Relaxed structures from a DFT study of the aqueous cleavage of the Al-Sb bond of Al(OH)2(H2O)-SbH2 (a cluster model of AlSb) by OH⁻; 3 further explicit waters, hydrolysis

They can include metastable forms and fragments. Learned potentials proposed many of the starting structures.

The reactants' complex (1 Al, 13 H, 7 O and 1 Sb atoms, charge -1, singlet), relaxed in B3LYP-D4 in a continuum of water:
22
pbc="F F F"
O 0.839 -1.476 -0.523
Al -0.126 -1.335 0.961
O -1.662 -0.551 0.539
O 0.74 -0.231 2.052
Sb -0.567 -3.703 2.177
O 1.716 0.94 -1.422
O 0.885 2.255 0.926
O -0.475 1.77 -2.818
O -1.655 2.05 -0.27
H 1.562 -2.119 -0.503
H -2.288 -1.073 0.018
H 0.414 -0.183 2.961
H 0.864 1.386 1.404
H -1.274 -4.419 0.777
H 0.98 -4.341 1.761
H 1.552 1.485 -0.618
H -0.023 2.324 0.55
H 1.437 0.031 -1.135
H 0.373 1.48 -2.389
H -0.26 2.603 -3.264
H -1.334 2.01 -1.198
H -1.7 1.099 0.013

The products' complex (1 Al, 13 H, 7 O and 1 Sb atoms, charge -1, singlet), relaxed in B3LYP-D4 in a continuum of water:
22
pbc="F F F"
O -0.183 -2.453 1.392
Al 0.339 -1.415 0.054
O 1.118 -2.439 -1.151
O 1.39 -0.178 0.765
Sb 0.965 1.729 -2.636
O -0.988 -0.468 -0.639
O -1.955 1.306 1.152
O 0.662 2.358 1.195
O -1.652 -0.783 3.055
H -0.679 -3.252 1.167
H 1.41 -1.992 -1.958
H 1.759 2.26 -4.071
H -1.5 -0.856 -1.361
H -0.418 1.25 -3.538
H 1.661 0.166 -2.783
H -1.716 0.661 0.436
H -1.795 -0.016 2.457
H -1.122 1.816 1.256
H 0.772 2.784 0.33
H 0.969 1.42 1.04
H 2.106 -0.478 1.34
H -1.142 -1.42 2.499

An intermediate (1 Al, 13 H, 7 O and 1 Sb atoms, charge -1, singlet), relaxed in B3LYP-D4 in a continuum of water:
22
pbc="F F F"
O 3.081 0.287 0.104
Al 1.494 -0.366 -0.201
O 0.43 1.013 -0.813
O 1.532 -1.581 -1.467
Sb 0.061 3.488 1.588
O 0.597 -0.978 1.177
O -1.906 -0.039 1.526
O -1.973 0.13 -1.242
O -0.987 -2.248 -2.213
H 3.16 0.987 0.766
H 0.336 1.796 -0.165
H -0.043 -2.067 -1.956
H 2.087 -1.417 -2.242
H 0.968 2.54 2.718
H -1.412 2.778 2.168
H 0.935 -1.736 1.672
H -0.991 -0.423 1.466
H -1.747 0.899 1.735
H -0.524 0.734 -1.053
H -2.129 0.012 -0.273
H -1.734 -0.77 -1.577
H -1.237 -3.042 -1.717
